Relaxed crystal structures

Cu2HfAl (Fm-3m), relaxed in BEEF-vdW:
{"group": "Fm-3m", "cell": {"a": 6.233}, "sites": [["Cu", "8c", 0.25, 0.25, 0.25], ["Hf", "4a", 0, 0, 0], ["Al", "4b", 0.5, 0.5, 0.5]]}

CeCu4Al2 (I4/mmm), relaxed in r2SCAN:
{"group": "I4/mmm", "cell": {"a": 6.41, "c": 5.179}, "sites": [["Ce", "2a", 0, 0, 0], ["Cu", "8h", 0.3096, 0.3096, 0], ["Al", "4d", 0, 0.5, 0.25]]}

YCu4Al2 (I4/mmm), relaxed in r2SCAN:
{"group": "I4/mmm", "cell": {"a": 6.353, "c": 5.108}, "sites": [["Y", "2a", 0, 0, 0], ["Cu", "8h", 0.3098, 0.3098, 0], ["Al", "4d", 0, 0.5, 0.25]]}

Y2Cu7Al3 (P2/m), relaxed in r2SCAN:
{"group": "P2/m", "cell": {"a": 5.083, "b": 4.114, "c": 8.817, "beta": 90.95}, "sites": [["Y", "2m", 0.2523, 0, 0.2472], ["Cu", "1b", 0, 0.5, 0], ["Cu", "1e", 0.5, 0.5, 0], ["Cu", "1f", 0, 0.5, 0.5], ["Cu", "2m", 0.2452, 0, 0.5834], ["Cu", "2m", 0.2517, 0, 0.9188], ["Al", "1h", 0.5, 0.5, 0.5], ["Al", "2n", 0.2359, 0.5, 0.756]]}

YCu4Al2 (Cmmm), relaxed in r2SCAN:
{"group": "Cmmm", "cell": {"a": 4.169, "b": 12.695, "c": 4.158}, "sites": [["Y", "2a", 0, 0, 0], ["Cu", "4i", 0, 0.3033, 0], ["Cu", "4j", 0, 0.1948, 0.5], ["Al", "4j", 0, 0.4004, 0.5]]}
